Relaxed structures: CF on HfNCl

In the stack, the two sheets are strained by up to about 3% to share a cell.

The stack (C26Cl14F26Hf14N14), relaxed in r2SCAN+rVV10:
94
Lattice="9.3579 0 0 -4.6789 8.1042 0 0 0 26.4031" pbc="T T F"
Cl 2.006 0.387 6.981
Cl 8.02 1.544 6.981
Cl 4.679 2.701 6.981
Cl 1.336 3.859 6.982
Cl -2.005 5.017 6.982
Cl 4.011 6.174 6.981
Cl 0.669 7.332 6.982
Hf 0 0 8.79
Hf 6.016 1.158 8.791
Hf 2.674 2.316 8.791
Hf -0.668 3.473 8.791
Hf 5.348 4.631 8.791
Hf 2.005 5.789 8.791
Hf -1.337 6.946 8.791
N 4.011 0.772 9.249
N 0.668 1.93 9.249
N 6.684 3.087 9.249
N 3.342 4.245 9.249
N 0 5.403 9.249
N -3.342 6.56 9.249
N 2.674 7.718 9.249
N 0 0 10.961
N 6.017 1.158 10.962
N 2.673 2.315 10.961
N -0.668 3.473 10.962
N 5.347 4.631 10.962
N 2.005 5.789 10.962
N -1.337 6.946 10.962
Hf 4.011 0.772 11.42
Hf 0.668 1.93 11.42
Hf 6.684 3.088 11.42
Hf 3.342 4.245 11.42
Hf 0 5.403 11.421
Hf -3.342 6.561 11.42
Hf 2.674 7.718 11.42
Cl 2.007 0.39 13.228
Cl 8.019 1.544 13.232
Cl 4.677 2.7 13.224
Cl 1.339 3.858 13.228
Cl -2.006 5.017 13.232
Cl 4.012 6.171 13.231
Cl 0.668 7.333 13.231
F 4.269 0.378 16.164
F 6.787 1.001 16.166
F -0.048 1.625 16.166
F 2.47 2.248 16.164
F 4.99 2.873 16.172
F -1.85 3.495 16.165
F 0.667 4.119 16.17
F 3.189 4.742 16.164
F 5.708 5.365 16.165
F -1.129 5.989 16.166
F 1.392 6.61 16.168
F 3.909 7.238 16.167
F -2.93 7.856 16.17
C 4.269 0.378 17.542
C 6.788 1.001 17.543
C -0.049 1.625 17.543
C 2.47 2.248 17.542
C 4.99 2.872 17.547
C -1.85 3.494 17.543
C 0.669 4.118 17.546
C 3.19 4.741 17.543
C 5.709 5.365 17.542
C -1.129 5.988 17.543
C 1.39 6.611 17.544
C 3.909 7.236 17.544
C -2.93 7.858 17.546
C 0.31 0.17 18.028
C 2.829 0.793 18.026
C 5.349 1.417 18.027
C 7.868 2.04 18.025
C 1.03 2.664 18.026
C 3.549 3.287 18.027
C 6.069 3.91 18.027
C -0.77 4.534 18.027
C 1.749 5.157 18.027
C 4.269 5.781 18.025
C -2.569 6.404 18.027
C -0.05 7.027 18.026
C 2.469 7.651 18.027
F 0.31 0.171 19.404
F 2.831 0.793 19.402
F 5.349 1.415 19.404
F 7.868 2.04 19.401
F 1.031 2.662 19.402
F 3.548 3.288 19.403
F 6.069 3.913 19.403
F -0.771 4.534 19.404
F 1.75 5.157 19.403
F 4.269 5.782 19.402
F -2.569 6.403 19.403
F -0.05 7.026 19.402
F 2.47 7.651 19.403
